Relaxed structures: Fm-3m Pt(100) on P63/mmc MnBi(10-10)

10 cells of Pt(100) on 3 of MnBi(10-10), with [01-3] along [0001]; the film is strained by +3.2% and −3.6% in the plane and +0.7% along its normal. The learned potential PET-MAD placed the film on the substrate, for up to three pairs of terminations. DFT then relaxed up to 6 Å on each side of the interface, with the rest of the substrate held and the rest of the film rigid, and the same atoms of each slab alone.

The interface (Bi24Mn24Pt60), relaxed in r2SCAN+rVV10:
108
Lattice="0 5.9977 0 -12.84 0 0 0 0 38.4" pbc="T T F"
Bi -8.56 1.499 6.635
Bi -4.28 1.499 6.635
Bi 0 1.499 6.635
Mn -10.7 0 7.87
Mn -6.42 0 7.87
Mn -2.14 0 7.87
Mn -10.7 2.999 7.87
Mn -6.42 2.999 7.87
Mn -2.14 2.999 7.87
Bi -8.56 4.498 9.106
Bi -4.28 4.498 9.106
Bi 0 4.498 9.106
Bi -10.7 1.499 10.342
Bi -6.42 1.499 10.342
Bi -2.14 1.499 10.342
Mn -8.56 0 11.577
Mn -4.28 0 11.577
Mn 0 0 11.577
Mn -8.56 2.999 11.577
Mn -4.28 2.999 11.577
Mn 0 2.999 11.577
Bi -10.7 4.498 12.812
Bi -6.42 4.498 12.812
Bi -2.14 4.498 12.812
Bi -8.56 1.499 14.048
Bi -4.28 1.499 14.048
Bi 0 1.499 14.048
Mn -10.706 0.021 15.334
Mn -10.72 3.029 15.329
Mn -6.452 3.012 15.257
Mn -2.119 3.01 15.305
Mn -6.419 5.982 15.25
Mn -2.163 5.987 15.277
Bi -4.316 4.442 16.524
Bi -8.547 4.533 16.607
Bi -0.036 4.55 16.602
Bi -6.536 1.469 17.653
Bi -2.116 1.517 17.759
Bi -10.781 1.561 17.846
Mn -4.26 0.072 18.874
Mn -8.465 3.007 19.119
Mn -4.578 2.697 19.209
Mn -8.556 0.204 19.313
Mn -0.225 5.974 19.257
Bi -10.763 4.563 19.64
Bi -2.378 4.204 19.781
Mn -0.018 2.667 19.876
Bi -6.2 4.691 20.247
Pt -5.274 1.051 21.123
Pt -7.789 1.716 21.29
Pt -8.438 4.242 21.47
Pt -9.983 0.366 21.604
Pt -12.521 0.903 21.632
Pt -2.026 2.156 21.784
Pt -0.583 4.474 21.822
Pt -11.007 3.103 21.89
Pt -4.477 3.424 21.882
Pt -3.126 5.77 21.862
Pt -6.601 2.735 23.545
Pt -7.867 0.286 23.607
Pt -11.618 5.144 23.739
Pt -5.406 5.192 23.665
Pt -1.369 0.347 23.818
Pt -4.039 1.514 23.765
Pt -0.093 2.714 23.847
Pt -2.687 3.934 23.842
Pt -10.344 1.512 23.922
Pt -9.163 3.896 23.907
Pt -5.93 0.926 25.684
Pt -8.397 2.094 25.743
Pt -4.689 3.335 25.707
Pt -7.183 4.525 25.702
Pt -3.389 5.729 25.74
Pt -12.343 0.899 25.769
Pt -2.098 2.129 25.761
Pt -11.064 3.327 25.803
Pt -0.792 4.522 25.766
Pt -9.742 5.719 25.799
Pt -7.846 0.32 27.712
Pt -1.426 0.32 27.712
Pt -10.414 1.519 27.712
Pt -3.994 1.519 27.712
Pt -6.562 2.719 27.712
Pt -0.142 2.719 27.712
Pt -9.13 3.918 27.712
Pt -2.71 3.918 27.712
Pt -11.698 5.118 27.712
Pt -5.278 5.118 27.712
Pt -12.343 0.919 29.682
Pt -5.923 0.919 29.682
Pt -8.491 2.119 29.682
Pt -2.071 2.119 29.682
Pt -11.059 3.318 29.682
Pt -4.639 3.318 29.682
Pt -7.207 4.518 29.682
Pt -0.786 4.518 29.682
Pt -9.774 5.717 29.682
Pt -3.355 5.717 29.682
Pt -7.85 0.32 31.607
Pt -1.43 0.32 31.607
Pt -10.418 1.52 31.607
Pt -3.998 1.52 31.607
Pt -6.566 2.719 31.607
Pt -0.146 2.719 31.607
Pt -9.134 3.919 31.607
Pt -2.714 3.919 31.607
Pt -11.702 5.118 31.607
Pt -5.282 5.118 31.607

The strained slab of Fm-3m Pt(100) alone (Pt60), relaxed in r2SCAN+rVV10:
60
Lattice="0 5.9977 0 -12.84 0 0 0 0 23.04" pbc="T T F"
Pt -12.361 0.893 6.668
Pt -5.939 0.892 6.668
Pt -8.508 2.092 6.668
Pt -2.089 2.093 6.667
Pt -11.076 3.292 6.668
Pt -4.654 3.29 6.668
Pt -7.224 4.491 6.668
Pt -0.804 4.491 6.667
Pt -9.792 5.691 6.668
Pt -3.373 5.691 6.668
Pt -7.867 0.292 8.583
Pt -1.447 0.293 8.583
Pt -10.435 1.492 8.583
Pt -4.014 1.492 8.585
Pt -6.582 2.691 8.583
Pt -0.163 2.692 8.583
Pt -9.151 3.891 8.583
Pt -2.73 3.891 8.584
Pt -11.719 5.091 8.583
Pt -5.299 5.09 8.584
Pt -12.362 0.892 10.537
Pt -5.942 0.892 10.537
Pt -8.51 2.091 10.537
Pt -2.09 2.091 10.538
Pt -11.078 3.291 10.537
Pt -4.658 3.291 10.538
Pt -7.226 4.49 10.537
Pt -0.805 4.49 10.537
Pt -9.794 5.69 10.537
Pt -3.374 5.69 10.538
Pt -7.868 0.292 12.504
Pt -1.448 0.292 12.504
Pt -10.436 1.491 12.504
Pt -4.016 1.491 12.504
Pt -6.584 2.691 12.504
Pt -0.164 2.691 12.504
Pt -9.152 3.89 12.504
Pt -2.732 3.89 12.504
Pt -11.72 5.09 12.504
Pt -5.3 5.09 12.504
Pt -12.364 0.891 14.474
Pt -5.944 0.891 14.474
Pt -8.512 2.091 14.474
Pt -2.092 2.091 14.474
Pt -11.08 3.29 14.474
Pt -4.66 3.29 14.474
Pt -7.228 4.49 14.474
Pt -0.808 4.49 14.474
Pt -9.796 5.689 14.474
Pt -3.376 5.689 14.474
Pt -7.872 0.292 16.399
Pt -1.452 0.292 16.399
Pt -10.44 1.492 16.399
Pt -4.02 1.492 16.399
Pt -6.588 2.691 16.399
Pt -0.168 2.691 16.399
Pt -9.156 3.891 16.399
Pt -2.736 3.891 16.399
Pt -11.724 5.09 16.399
Pt -5.304 5.09 16.399
